Relaxed crystal structures

NaCa3MgFeSi4O14 (P1), relaxed in r2SCAN:
{"group": "P1", "cell": {"a": 5.037, "b": 7.769, "c": 7.859, "alpha": 89.64, "beta": 87.94, "gamma": 89.58}, "sites": [["Na", "1a", 0.0039, -0.0074, -0.0005], ["Ca", "1a", 0.0028, 0.3394, 0.3199], ["Ca", "1a", 0.9765, 0.8307, 0.492], ["Ca", "1a", 1.0117, 0.5248, 0.852], ["Mg", "1a", 0.4948, 0.6723, 0.1683], ["Fe", "1a", 0.5062, 0.1902, 0.6685], ["Si", "1a", 0.4247, 0.5405, 0.5206], ["Si", "1a", 0.4501, 0.8155, 0.8029], ["Si", "1a", 0.551, 0.0388, 0.3097], ["Si", "1a", 0.5677, 0.322, 0.0304], ["O", "1a", 0.2356, 0.0476, 0.3323], ["O", "1a", 0.2527, 0.3414, 0.0367], ["O", "1a", 0.2649, 0.5889, 0.3517], ["O", "1a", 0.2759, 0.3671, 0.5988], ["O", "1a", 0.3017, 0.7465, 0.9749], ["O", "1a", 0.3227, 1.0045, 0.7604], ["O", "1a", 0.3161, 0.6918, 0.6551], ["O", "1a", 0.6718, 0.1645, 0.1545], ["O", "1a", 0.7053, 0.2841, 0.8415], ["O", "1a", 0.6866, 0.8542, 0.272], ["O", "1a", 0.7064, 0.1119, 0.4774], ["O", "1a", 0.7301, 0.4874, 0.0965], ["O", "1a", 0.7396, 0.5288, 0.5052], ["O", "1a", 0.767, 0.8012, 0.7871]]}

CsGdSiS4 (P212121), relaxed in r2SCAN:
{"group": "P2_12_12_1", "cell": {"a": 6.421, "b": 6.742, "c": 17.826}, "sites": [["Cs", "4a", -0.0128, 0.0082, 0.032], ["Gd", "4a", 0.2087, 0.5204, 0.7279], ["Si", "4a", 0.2103, 0.0178, 0.3323], ["S", "4a", 0.0504, 0.5133, 0.0965], ["S", "4a", 0.0699, 0.7524, 0.8535], ["S", "4a", 0.1069, 0.245, 0.8439], ["S", "4a", 0.1104, 0.0714, 0.2207]]}

Ca4ZnFe3Si8O24 (P2), relaxed in r2SCAN:
{"group": "P2", "cell": {"a": 5.25, "b": 8.965, "c": 9.851, "beta": 104.92}, "sites": [["Ca", "1a", 0, 0, 0], ["Ca", "1b", 0, 0.4978, 0.5], ["Ca", "1c", 0.5, 0.597, 0], ["Ca", "1d", 0.5, 0.0962, 0.5], ["Zn", "1a", 0, 0.3903, 0], ["Fe", "1b", 0, 0.8882, 0.5], ["Fe", "1c", 0.5, 0.2038, 0], ["Fe", "1d", 0.5, 0.7059, 0.5], ["Si", "2e", 0.0143, 0.7031, 0.2112], ["Si", "2e", 0.0182, 0.2053, 0.7125], ["Si", "2e", 0.4804, 0.3907, 0.2869], ["Si", "2e", 0.4855, 0.8891, 0.7883], ["O", "2e", 0.0718, 0.0499, 0.3626], ["O", "2e", 0.0766, 0.5475, 0.8632], ["O", "2e", 0.0957, 0.7059, 0.3796], ["O", "2e", 0.0975, 0.2087, 0.8808], ["O", "2e", 0.2431, 0.3177, 0.3509], ["O", "2e", 0.2475, 0.8153, 0.8509], ["O", "2e", 0.2525, 0.7774, 0.1486], ["O", "2e", 0.258, 0.2786, 0.6506], ["O", "2e", 0.3961, 0.3875, 0.1181], ["O", "2e", 0.4052, 0.8872, 0.62], ["O", "2e", 0.4262, 0.0449, 0.1373], ["O", "2e", 0.4281, 0.5461, 0.6383]]}
